Relaxed crystal structures

TmLuOs (Pnma), relaxed in r2SCAN:
{"group": "Pnma", "cell": {"a": 7.292, "b": 4.2, "c": 8.716}, "sites": [["Tm", "4c", 0.0235, 0.25, 0.168], ["Lu", "4c", 0.1469, 0.25, 0.5639], ["Os", "4c", 0.2565, 0.25, 0.8746]]}

ZrPdSn (Pnma), relaxed in r2SCAN:
{"group": "Pnma", "cell": {"a": 6.993, "b": 4.255, "c": 7.987}, "sites": [["Zr", "4c", 0.0248, 0.25, 0.1997], ["Pd", "4c", 0.1368, 0.25, 0.5637], ["Sn", "4c", 0.2487, 0.25, 0.8863]]}

TbPdGe (Pnma), relaxed in r2SCAN:
{"group": "Pnma", "cell": {"a": 7.049, "b": 4.378, "c": 7.592}, "sites": [["Tb", "4c", -0.0016, 0.25, 0.2085], ["Pd", "4c", 0.1955, 0.25, 0.5811], ["Ge", "4c", 0.2976, 0.25, 0.9096]]}

TbRhAs (Pnma), relaxed in r2SCAN:
{"group": "Pnma", "cell": {"a": 6.884, "b": 4.166, "c": 7.726}, "sites": [["Tb", "4c", 0.0199, 0.25, 0.1901], ["Rh", "4c", 0.1499, 0.25, 0.5613], ["As", "4c", 0.2738, 0.25, 0.887]]}

TbPdAs (Pnma), relaxed in r2SCANh:
{"group": "Pnma", "cell": {"a": 7.076, "b": 4.13, "c": 7.89}, "sites": [["Tb", "4c", 0.0293, 0.25, 0.1939], ["Pd", "4c", 0.1455, 0.25, 0.5632], ["As", "4c", 0.2489, 0.25, 0.8814]]}
